Relaxed structures from a DFT study of these cases:
- a Ga dangling bond (backed by two Sb and one O) with added H near the interface of Al2O3 on Ga-terminated GaSb(001)
- a Ga dangling bond (backed by two Sb and one O) near the interface of Al2O3 on Ga-terminated GaSb(001)

They can include metastable forms and reference structures, such as a clean host or a free molecule. Learned potentials proposed many of the starting structures, and made any amorphous part.

A periodic cell (Al62Ga48H3O104Sb40, net moment 1 μB), relaxed in r2SCAN:
257
Lattice="12.2634 0 0 0 12.2634 0 -0.6517 0.1208 28.6474" pbc="T T T"
Ga 0.917 3.016 0.007
O 9.077 8.482 0.031
Ga 2.759 6.547 0.324
Ga 5.937 2.771 0.352
Ga 0.247 8.502 0.357
Ga 7.226 9.114 0.392
Ga 8.482 6.599 0.491
H 7.167 7.522 1.074
Sb 10.74 1.861 1.398
Sb 4.23 1.365 1.741
Sb 4.562 7.956 1.663
Sb 7.431 4.469 1.808
Sb 1.351 10.564 1.752
Sb 7.958 11.123 1.767
Sb 1.625 4.703 1.876
Sb 10.67 7.376 1.915
Ga 11.946 12.219 3.056
Ga 9.172 3.066 3.238
Ga 5.803 6.142 3.195
Ga 6 12.156 3.207
Ga 2.986 9.184 3.341
Ga 9.15 9.218 3.262
Ga 3.025 3.029 3.39
Ga -0.079 5.982 3.484
Sb 1.308 1.464 4.691
Sb 7.551 1.503 4.714
Sb 7.516 7.61 4.698
Sb 10.615 10.74 4.833
Sb 10.601 4.504 4.943
Sb 4.502 4.601 4.892
Sb 1.47 7.636 4.863
Sb 4.491 10.71 4.861
Ga 6.087 3.035 6.3
Ga 9.036 6.156 6.323
Ga 6.032 9.104 6.332
Ga -0.078 9.209 6.316
Ga 2.882 12.244 6.289
Ga 9.035 12.263 6.328
Ga -0.101 2.951 6.393
Ga 2.946 6.099 6.416
Sb 4.436 1.555 7.773
Sb 10.63 7.69 7.819
Sb 7.523 10.689 7.846
Sb 10.591 1.489 7.91
Sb 1.402 4.566 7.912
Sb 7.538 4.587 7.866
Sb 4.474 7.61 7.943
Sb 1.399 10.71 7.897
Ga 5.885 12.216 9.28
Ga 2.976 3.041 9.403
Ga 9.124 3.139 9.392
Ga -0.138 6.154 9.392
Ga 2.875 9.126 9.438
Ga 9.137 9.222 9.37
Ga 5.976 6.016 9.451
Ga -0.14 12.224 9.451
H 8.718 0.262 9.757
Sb 7.694 1.328 10.755
Sb 7.644 7.572 10.782
Sb 1.43 1.523 10.918
Sb 4.401 10.73 10.853
Sb 10.628 4.645 10.957
Sb 10.659 10.67 11.034
Sb 4.517 4.428 11.055
Sb 1.371 7.586 11.061
Ga 6.078 9.158 12.097
Ga -0.05 3.125 12.424
Ga 2.93 5.966 12.546
Ga 9.059 6.128 12.496
Ga 2.935 12.253 12.458
Ga 9.159 12.251 12.558
Ga -0.139 9.147 12.665
Ga 5.974 2.897 12.78
Sb 4.7 7.591 13.65
Sb 7.419 10.676 13.732
Sb 10.675 1.644 13.97
Sb 7.619 4.63 14.132
Sb 1.444 10.791 14.087
Sb 1.394 4.476 14.203
Sb 10.411 7.681 14.205
Sb 4.257 1.353 14.277
Ga 3.411 9.306 15.09
Ga 5.679 11.673 15.429
Ga 0.059 0.337 15.531
Ga 8.456 9.062 15.501
Ga 9.463 3.364 15.592
Ga 11.833 5.914 15.552
Ga 6.277 6.458 15.563
Ga 2.404 2.515 15.886
O 2.373 7.897 16.02
O 4.811 10.1 16.12
O 5.969 2.919 16.327
O 4.429 5.625 16.307
O 6.936 8.18 16.261
O 10.752 4.595 16.355
O -0.359 9.445 16.381
O 6.968 0.079 16.635
O 1.143 1.356 16.62
Al 0.864 8.345 16.844
O 9.027 10.271 16.915
O 8.759 2.331 16.975
H 3.146 3.214 17.032
Al 3.389 6.813 17.022
Al 7.057 1.805 17.096
Al 5.403 4.338 17.105
O 11.306 12.172 17.085
O 0.314 6.704 17.195
Al 10.782 10.495 17.17
O 6.707 5.54 17.311
Al 5.774 8.983 17.409
O 4.239 8.169 17.843
O 11.261 2.47 17.872
Al 11.469 4.169 17.921
Al 7.846 11.233 17.93
O 6.207 10.52 18.262
Al 0.11 1.011 18.36
O 1.569 8.943 18.381
Al 9.734 1.714 18.474
O 0.919 4.289 18.486
O 9.073 6.938 18.506
O 4.587 3.866 18.644
O 2.718 6.206 18.576
Al 7.458 6.435 18.609
O 8.534 0.351 18.744
O 6.432 1.863 18.755
O 1.119 11.737 18.819
O 4.068 0.488 18.892
Al 0.775 6.072 18.875
O 6.533 7.947 18.896
O 11.116 10.136 18.877
O 11.201 5.447 19.103
Al 3.18 8.737 19.122
Al 4.765 2.129 19.177
Al 0.581 10.157 19.201
O 1.529 1.754 19.405
Al 5.141 11.326 19.473
Al 3.682 5.056 19.568
O 3.565 10.384 19.639
Al 2.47 0.227 19.682
O 8.845 2.704 19.688
O 8.32 10.104 19.669
O 11.003 1.051 19.758
Al 10.164 6.655 19.775
Al 1.158 3.35 19.966
Al 7.615 1.301 20.101
O 7.416 5.425 20.118
Al 9.959 9.908 20.145
Al 7.005 9.02 20.178
O 0.749 6.998 20.343
O 2.595 4.186 20.64
O 10.163 8.255 20.609
O 6.122 0.173 20.653
O 4.749 5.946 20.675
O 5.727 10.053 20.786
O 4.192 2.204 20.854
Al 8.059 3.89 20.949
O 3.268 8.268 20.892
O 0.807 9.741 20.856
Al 10.301 1.819 21.249
O -0.068 3.558 21.2
O 6.894 2.605 21.253
O 2.675 11.801 21.394
O 8.843 0.711 21.451
Al 6.459 6.139 21.539
O 10.364 6.081 21.574
Al 3.395 10.11 21.577
O 7.146 7.899 21.663
Al 1.317 7.996 21.662
O 10.501 10.62 21.73
O 9.563 3.463 21.855
Al 3.834 6.869 21.887
Al 5.522 1.867 21.962
Al 10.935 4.502 21.984
Al 3.051 3.129 22.055
Al 6.178 11.295 22.072
O 1.774 1.867 22.22
Al 10.517 7.701 22.225
Al -0.083 10.203 22.299
O 7.311 4.891 22.475
Al 9.2 11.629 22.468
O 7.772 10.532 22.571
O 11.368 1.588 22.71
O 2.292 6.649 22.692
O -0.217 8.406 22.713
Al 1.991 0.279 22.83
O 2.197 9.349 22.826
O 4.659 10.635 22.872
O 5.181 6.568 22.996
O 6.149 0.637 23.111
Al 0.447 2.86 23.065
Al 7.685 8.816 23.136
O 4.503 2.86 23.166
O 1.969 3.967 23.278
O 0.514 11.582 23.289
O 9.284 8.02 23.469
O 11.611 4.294 23.574
O 9.872 12.14 23.975
O 3.292 0.485 24.077
Al 7.814 4.418 24.052
Al 2.079 5.511 24.097
Al 11.597 0.487 24.166
Al 4.236 11.273 24.439
Al 1.941 9.126 24.536
Al 6.944 1.285 24.579
Al 3.996 2.054 24.637
O 8.068 2.72 24.599
O 9.181 5.338 24.623
Al 5.087 5.897 24.615
O 6.906 9.027 24.687
O 0.516 1.813 24.756
Al 9.49 7.016 24.967
O 6.453 4.909 25.141
O 3.576 5.141 25.058
Al 11.348 4.977 25.183
O 2.98 10.346 25.201
O 7.629 12.103 25.199
O 0.815 5.606 25.309
O 2.322 7.585 25.305
O 0.394 9.132 25.413
O 5.455 1.631 25.534
O 11.083 6.79 25.578
Al 9.411 12.008 25.736
O 5.144 7.231 25.759
Al 7.005 10.479 25.828
O 5.356 11.31 25.807
O 11.293 11.824 25.818
O 2.999 2.652 25.906
Al 0.522 7.302 26.035
Al 9.186 2.954 26.115
O 10.746 3.697 26.213
O 8.617 7.835 26.182
Al 1.289 2.33 26.27
Al 6.769 7.806 26.304
Al -0.141 10.448 26.504
O 8.753 10.526 26.485
Al 3.587 7.497 26.577
O 9.202 1.27 26.704
Al 3.178 4.37 26.739
Al 5.167 0.488 26.922
Al 6.563 4.649 26.956
Al 3.011 10.499 26.978
O 7.892 3.489 27.25
O 6.419 9.312 27.165
O 1.41 3.856 27.252
Al 9.286 9.088 27.277
O 1.332 10.961 27.313
O 4.929 3.995 27.432
O 6.967 6.319 27.438
O 3.109 6.043 27.496
O 3.478 8.944 27.483
O 11.001 9.46 27.512
O 3.619 12.105 27.534
O 0.838 1.473 27.794
O 0.687 7.469 27.874
O 6.233 1.298 28.105
Ga 8.107 1.671 28.257
Ga 1.851 0.12 28.643

A periodic cell (Al62Ga48H3O104Sb40, net moment 1 μB), relaxed in r2SCAN:
257
Lattice="12.2634 0 0 0 12.2634 0 -0.6517 0.1208 28.6474" pbc="T T T"
Ga 0.931 3.009 0.013
O 9.083 8.468 0.029
Ga 5.95 2.763 0.345
Ga 2.768 6.541 0.324
Ga 0.256 8.491 0.357
Ga 7.229 9.101 0.39
Ga 8.486 6.581 0.475
H 7.171 7.505 1.06
Sb 10.754 1.848 1.397
Sb 4.258 1.347 1.732
Sb 4.575 7.945 1.672
Sb 7.434 4.465 1.816
Sb 1.37 10.552 1.753
Sb 7.979 11.096 1.771
Sb 1.647 4.692 1.881
Sb 10.688 7.311 1.885
Ga 11.971 12.21 3.059
Ga 9.183 3.054 3.231
Ga 5.816 6.141 3.22
Ga 9.168 9.142 3.219
Ga 6.021 12.14 3.203
Ga 3.067 3.02 3.367
Ga 3.001 9.172 3.35
Ga -0.069 5.952 3.492
Sb 1.36 1.463 4.676
Sb 7.559 1.5 4.713
Sb 7.528 7.609 4.733
Sb 10.634 10.658 4.77
Sb 4.517 4.584 4.903
Sb 1.479 7.615 4.863
Sb 4.511 10.707 4.865
Sb 10.593 4.486 4.956
Ga 9.019 12.146 6.221
Ga 6.095 3.023 6.325
Ga -0.062 9.188 6.317
Ga 2.919 12.247 6.303
Ga -0.037 2.97 6.354
Ga 2.957 6.084 6.422
Ga 9.035 6.136 6.359
Ga 6.04 9.124 6.367
Sb 10.874 1.127 7.632
Sb 4.482 1.533 7.813
Sb 10.646 7.671 7.825
Sb 1.414 4.557 7.935
Sb 7.507 4.594 7.907
Sb 4.483 7.602 7.949
Sb 1.464 10.659 7.885
Sb 7.555 10.712 7.894
H 9.76 2.206 8.786
Ga 2.994 3.026 9.414
Ga -0.147 6.139 9.415
Ga 2.906 9.1 9.444
Ga 9.149 9.19 9.371
Ga 5.99 12.285 9.383
Ga 5.957 6.026 9.465
Ga -0.032 12.121 9.474
Ga 8.843 3.243 9.701
Sb 7.63 7.579 10.797
Sb 4.419 10.742 10.84
Sb 1.423 1.534 10.925
Sb 10.607 4.68 11.021
Sb 10.622 10.694 11.018
Sb 7.382 1.558 11.106
Sb 4.462 4.478 11.076
Sb 1.34 7.616 11.069
Ga 6.066 9.169 12.112
Ga -0.073 3.125 12.448
Ga 2.94 12.257 12.449
Ga 9.084 0.054 12.462
Ga 9.05 6.17 12.533
Ga 2.879 6.007 12.556
Ga -0.174 9.182 12.676
Ga 5.879 2.969 12.826
Sb 4.689 7.593 13.653
Sb 7.435 10.683 13.723
Sb 10.647 1.62 13.955
Sb 7.61 4.636 14.14
Sb 1.444 10.803 14.086
Sb 1.385 4.478 14.213
Sb 10.406 7.704 14.237
Sb 4.244 1.352 14.29
Ga 3.408 9.311 15.09
Ga 5.691 11.672 15.419
Ga 0.045 0.34 15.528
Ga 8.452 9.073 15.506
Ga 9.461 3.353 15.588
Ga 11.826 5.915 15.554
Ga 6.268 6.456 15.565
Ga 2.398 2.516 15.891
O 2.368 7.899 16.02
O 4.812 10.107 16.116
O 5.964 2.92 16.33
O 4.422 5.621 16.308
O 6.93 8.18 16.255
O 10.743 4.592 16.352
O -0.357 9.453 16.386
O 6.967 0.081 16.636
O 1.131 1.359 16.614
Al 0.862 8.347 16.846
O 9.023 10.276 16.922
O 8.755 2.331 16.977
H 3.133 3.213 17.044
Al 3.385 6.814 17.02
Al 7.053 1.806 17.098
Al 5.399 4.339 17.109
O 11.299 12.176 17.088
O 0.309 6.706 17.197
Al 10.779 10.499 17.174
O 6.699 5.543 17.316
Al 5.771 8.986 17.405
O 4.237 8.17 17.838
O 11.257 2.471 17.874
Al 11.464 4.17 17.919
Al 7.842 11.237 17.933
O 6.205 10.521 18.262
Al 0.106 1.011 18.36
O 1.568 8.942 18.383
Al 9.731 1.714 18.476
O 0.915 4.29 18.485
O 9.069 6.941 18.506
O 4.583 3.865 18.646
O 2.716 6.208 18.576
Al 7.455 6.437 18.61
O 8.531 0.352 18.748
O 6.43 1.864 18.757
O 1.117 11.737 18.818
O 4.065 0.488 18.892
Al 0.771 6.072 18.875
O 6.531 7.949 18.893
O 11.115 10.138 18.88
O 11.196 5.447 19.101
Al 3.179 8.735 19.121
Al 4.762 2.128 19.177
Al 0.581 10.157 19.201
O 1.527 1.755 19.403
Al 5.139 11.326 19.472
Al 3.679 5.056 19.568
O 3.564 10.382 19.637
Al 2.467 0.228 19.682
O 8.844 2.704 19.691
O 8.318 10.105 19.672
O 11.002 1.051 19.759
Al 10.16 6.654 19.774
Al 1.155 3.35 19.964
Al 7.614 1.302 20.103
O 7.416 5.425 20.118
Al 9.958 9.907 20.146
Al 7.004 9.02 20.177
O 0.747 6.996 20.345
O 2.592 4.184 20.64
O 10.163 8.254 20.608
O 6.12 0.173 20.654
O 4.748 5.945 20.674
O 5.726 10.053 20.785
O 4.191 2.202 20.855
O 3.267 8.266 20.891
O 0.807 9.741 20.857
Al 8.058 3.89 20.95
O -0.071 3.555 21.199
Al 10.301 1.819 21.251
O 6.892 2.605 21.255
O 2.675 11.8 21.393
O 8.843 0.71 21.454
Al 6.459 6.138 21.539
O 10.363 6.079 21.573
Al 3.396 10.108 21.575
O 7.146 7.898 21.661
Al 1.318 7.994 21.662
O 10.501 10.618 21.731
O 9.561 3.462 21.858
Al 3.834 6.868 21.887
Al 5.522 1.863 21.962
Al 10.934 4.501 21.985
Al 3.05 3.126 22.055
Al 6.178 11.293 22.072
O 1.774 1.863 22.221
Al 10.519 7.699 22.224
Al -0.082 10.201 22.3
O 7.311 4.89 22.473
Al 9.2 11.628 22.469
O 7.772 10.531 22.571
O 11.368 1.587 22.712
O 2.293 6.647 22.692
O -0.216 8.405 22.713
Al 1.993 0.275 22.83
O 2.198 9.347 22.825
O 4.66 10.632 22.872
O 5.182 6.565 22.994
O 6.15 0.634 23.112
Al 0.447 2.858 23.065
Al 7.687 8.814 23.134
O 4.503 2.855 23.167
O 1.969 3.965 23.277
O 0.516 11.58 23.289
O 9.286 8.017 23.467
O 11.613 4.293 23.573
Al 7.818 4.413 24.048
O 9.875 12.136 23.975
O 3.293 0.479 24.078
Al 2.081 5.508 24.097
Al 11.6 0.484 24.166
Al 4.238 11.267 24.439
Al 1.944 9.12 24.535
Al 6.948 1.28 24.579
Al 4 2.047 24.637
O 8.072 2.714 24.598
O 9.182 5.335 24.62
Al 5.09 5.89 24.612
O 6.91 9.021 24.685
O 0.518 1.81 24.758
Al 9.494 7.012 24.964
O 6.454 4.899 25.135
O 3.579 5.136 25.056
Al 11.352 4.973 25.182
O 2.984 10.337 25.201
O 7.633 12.098 25.201
O 0.819 5.601 25.311
O 2.326 7.579 25.305
O 0.398 9.126 25.413
O 5.458 1.624 25.534
O 11.087 6.786 25.575
Al 9.416 12.002 25.736
O 5.148 7.225 25.755
Al 7.011 10.473 25.828
O 5.361 11.302 25.805
O 11.297 11.817 25.818
O 3.003 2.648 25.905
Al 0.526 7.297 26.035
Al 9.19 2.948 26.113
O 10.748 3.694 26.21
O 8.622 7.83 26.18
Al 1.293 2.325 26.271
Al 6.774 7.801 26.299
Al -0.137 10.441 26.505
O 8.758 10.52 26.486
Al 3.592 7.489 26.575
O 9.211 1.265 26.702
Al 3.183 4.363 26.738
Al 5.175 0.479 26.921
Al 6.567 4.639 26.948
Al 3.016 10.489 26.979
O 7.897 3.482 27.249
O 6.424 9.304 27.163
O 1.415 3.85 27.253
Al 9.291 9.081 27.278
O 1.337 10.953 27.313
O 4.936 3.987 27.429
O 6.971 6.309 27.427
O 3.117 6.036 27.497
O 3.484 8.935 27.485
O 11.007 9.453 27.515
O 3.626 12.095 27.532
O 0.849 1.466 27.796
O 0.697 7.463 27.872
O 6.247 1.286 28.101
Ga 8.118 1.66 28.255
Ga 1.864 12.376 28.641

A periodic cell (Al62Ga48H3O104Sb40, net moment 1 μB), relaxed in r2SCAN:
257
Lattice="12.2634 0 0 0 12.2634 0 -0.6517 0.1208 28.6474" pbc="T T T"
Ga 0.923 3.015 0.01
O 9.083 8.48 0.031
Ga 2.766 6.549 0.329
Ga 5.938 2.776 0.359
Ga 0.254 8.504 0.361
Ga 7.231 9.114 0.391
Ga 8.486 6.599 0.485
H 7.169 7.522 1.067
Sb 10.748 1.855 1.392
Sb 4.229 1.368 1.75
Sb 4.574 7.96 1.671
Sb 7.437 4.48 1.812
Sb 1.377 10.564 1.758
Sb 7.964 11.114 1.775
Sb 1.635 4.7 1.881
Sb 10.678 7.364 1.914
Ga 11.973 12.221 3.055
Ga 9.185 3.071 3.225
Ga 5.813 6.157 3.216
Ga 6.002 12.156 3.201
Ga 9.156 9.199 3.261
Ga 3.024 3.029 3.408
Ga 3.012 9.184 3.361
Ga -0.069 5.981 3.489
Sb 1.301 1.472 4.723
Sb 7.548 1.518 4.691
Sb 7.529 7.626 4.742
Sb 10.639 10.723 4.809
Sb 10.608 4.496 4.942
Sb 4.511 4.602 4.902
Sb 1.482 7.635 4.869
Sb 4.516 10.726 4.887
Ga 9.088 0.034 6.249
Ga 6.088 3.03 6.31
Ga 9.03 6.117 6.333
Ga -0.071 9.2 6.322
Ga 2.89 12.246 6.305
Ga -0.109 2.97 6.436
Ga 2.964 6.106 6.426
Ga 6.067 9.15 6.401
Sb 4.446 1.552 7.793
Sb 10.655 7.632 7.803
Sb 10.577 1.478 7.934
Sb 7.546 4.546 7.895
Sb 1.424 4.569 7.928
Sb 1.412 10.697 7.899
Sb 4.49 7.614 7.967
Sb 7.723 10.891 8.059
H 8.724 11.922 9.165
Ga 5.894 0.052 9.408
Ga 2.974 3.027 9.415
Ga -0.138 6.12 9.41
Ga 9.191 9.099 9.405
Ga -0.135 12.203 9.442
Ga 9.044 3.036 9.472
Ga 5.97 5.988 9.457
Ga 2.87 9.111 9.453
Sb 7.626 7.535 10.806
Sb 1.421 1.511 10.922
Sb 4.397 10.719 10.861
Sb 7.444 1.552 11.026
Sb 10.609 4.602 10.95
Sb 10.647 10.662 11.02
Sb 4.469 4.458 11.071
Sb 1.337 7.598 11.073
Ga 6.078 9.153 12.109
Ga -0.062 3.11 12.435
Ga 9.088 12.285 12.431
Ga 9.064 6.1 12.501
Ga 2.934 12.248 12.459
Ga 2.893 5.993 12.551
Ga -0.155 9.175 12.683
Ga 5.946 2.963 12.777
Sb 4.691 7.588 13.653
Sb 7.44 10.674 13.716
Sb 10.643 1.607 13.935
Sb 7.618 4.625 14.147
Sb 1.447 10.798 14.101
Sb 1.386 4.472 14.201
Sb 10.408 7.672 14.204
Sb 4.277 1.358 14.258
Ga 3.413 9.309 15.091
Ga 5.697 11.669 15.409
Ga 0.044 0.345 15.52
Ga 11.831 5.907 15.549
Ga 8.459 9.059 15.495
Ga 9.472 3.338 15.582
Ga 6.272 6.453 15.562
Ga 2.414 2.514 15.87
O 2.371 7.895 16.019
O 4.819 10.105 16.113
O 5.97 2.919 16.326
O 10.75 4.583 16.347
O 4.424 5.618 16.307
O 6.934 8.176 16.252
O -0.36 9.444 16.381
O 6.971 0.077 16.63
O 1.14 1.363 16.596
Al 0.863 8.342 16.842
O 9.027 10.269 16.912
O 8.761 2.323 16.973
H 3.15 3.203 17.027
Al 3.388 6.812 17.019
Al 7.058 1.802 17.093
Al 5.401 4.335 17.107
O 11.306 12.174 17.084
O 0.312 6.701 17.192
Al 10.782 10.496 17.168
O 6.701 5.541 17.313
Al 5.776 8.984 17.401
O 4.24 8.17 17.836
O 11.262 2.467 17.872
Al 11.469 4.166 17.916
Al 7.846 11.233 17.925
O 6.208 10.518 18.26
Al 0.109 1.009 18.356
O 1.569 8.94 18.38
Al 9.734 1.711 18.473
O 0.919 4.288 18.483
O 9.072 6.938 18.506
O 4.586 3.863 18.645
O 2.719 6.208 18.576
Al 7.457 6.434 18.608
O 8.534 0.347 18.745
O 6.431 1.859 18.752
O 1.121 11.735 18.814
O 4.068 0.486 18.891
Al 0.774 6.07 18.873
O 6.533 7.947 18.891
O 11.117 10.138 18.876
O 11.199 5.443 19.099
Al 3.181 8.733 19.119
Al 4.765 2.126 19.175
Al 0.582 10.156 19.198
O 1.529 1.753 19.399
Al 5.142 11.324 19.47
Al 3.682 5.055 19.567
O 3.566 10.381 19.637
Al 2.47 0.226 19.679
O 8.843 2.702 19.685
O 8.321 10.101 19.668
O 11.004 1.05 19.758
Al 10.165 6.653 19.772
Al 1.158 3.349 19.963
Al 7.615 1.299 20.099
O 7.416 5.423 20.116
Al 9.96 9.907 20.143
Al 7.006 9.018 20.175
O 0.747 6.995 20.343
O 2.595 4.183 20.638
O 10.167 8.253 20.606
O 6.121 0.172 20.652
O 4.749 5.944 20.674
O 5.728 10.052 20.784
O 4.192 2.201 20.853
Al 8.059 3.888 20.947
O 3.267 8.266 20.89
O 0.808 9.741 20.854
Al 10.303 1.817 21.25
O -0.066 3.557 21.198
O 6.894 2.604 21.25
O 2.675 11.8 21.391
O 8.844 0.71 21.451
Al 6.46 6.138 21.538
O 10.364 6.079 21.572
Al 3.395 10.109 21.574
O 7.147 7.897 21.661
Al 1.318 7.994 21.66
O 10.502 10.618 21.729
O 9.564 3.461 21.851
Al 3.834 6.868 21.887
Al 5.523 1.864 21.96
Al 10.936 4.501 21.982
Al 3.052 3.127 22.054
Al 6.178 11.293 22.07
O 1.774 1.865 22.218
Al 10.519 7.7 22.222
Al -0.081 10.202 22.298
O 7.312 4.889 22.473
Al 9.201 11.628 22.468
O 7.773 10.532 22.57
O 11.369 1.588 22.71
O 2.293 6.648 22.692
O -0.216 8.405 22.712
Al 1.993 0.277 22.828
O 2.197 9.348 22.825
O 4.659 10.634 22.871
O 5.182 6.567 22.995
O 6.149 0.635 23.111
Al 0.449 2.86 23.064
Al 7.686 8.815 23.134
O 4.505 2.858 23.164
O 1.971 3.965 23.277
O 0.516 11.582 23.288
O 9.286 8.019 23.466
O 11.613 4.296 23.572
O 9.875 12.138 23.974
O 3.293 0.484 24.076
Al 7.813 4.419 24.051
Al 2.08 5.509 24.096
Al 11.6 0.486 24.165
Al 4.238 11.273 24.438
Al 1.942 9.125 24.535
Al 6.946 1.284 24.578
Al 3.998 2.054 24.636
O 8.069 2.72 24.597
O 9.179 5.339 24.623
Al 5.088 5.897 24.614
O 6.909 9.026 24.686
O 0.518 1.813 24.756
Al 9.493 7.016 24.966
O 6.452 4.906 25.14
O 3.577 5.142 25.059
Al 11.352 4.976 25.182
O 2.983 10.345 25.2
O 7.631 12.102 25.197
O 0.818 5.605 25.31
O 2.324 7.586 25.308
O 0.395 9.132 25.413
O 5.457 1.631 25.533
O 11.086 6.789 25.576
Al 9.413 12.009 25.735
O 5.146 7.232 25.758
Al 7.008 10.48 25.828
O 5.358 11.31 25.808
O 11.295 11.825 25.818
O 3.002 2.653 25.906
Al 0.525 7.302 26.037
Al 9.187 2.954 26.112
O 10.747 3.697 26.21
O 8.622 7.837 26.181
Al 1.292 2.33 26.27
Al 6.772 7.807 26.301
Al -0.138 10.449 26.505
O 8.756 10.527 26.487
Al 3.59 7.497 26.577
O 9.203 1.272 26.701
Al 3.18 4.371 26.741
Al 5.17 0.489 26.923
Al 6.564 4.649 26.954
Al 3.015 10.498 26.979
O 7.894 3.489 27.249
O 6.423 9.312 27.164
O 1.412 3.856 27.253
Al 9.291 9.089 27.278
O 1.335 10.961 27.313
O 4.931 3.995 27.435
O 6.971 6.319 27.433
O 3.113 6.044 27.499
O 3.482 8.944 27.485
O 11.006 9.462 27.517
O 3.623 12.105 27.536
O 0.844 1.472 27.795
O 0.692 7.47 27.877
O 6.234 1.3 28.109
Ga 8.108 1.676 28.254
Ga 1.86 0.121 28.641
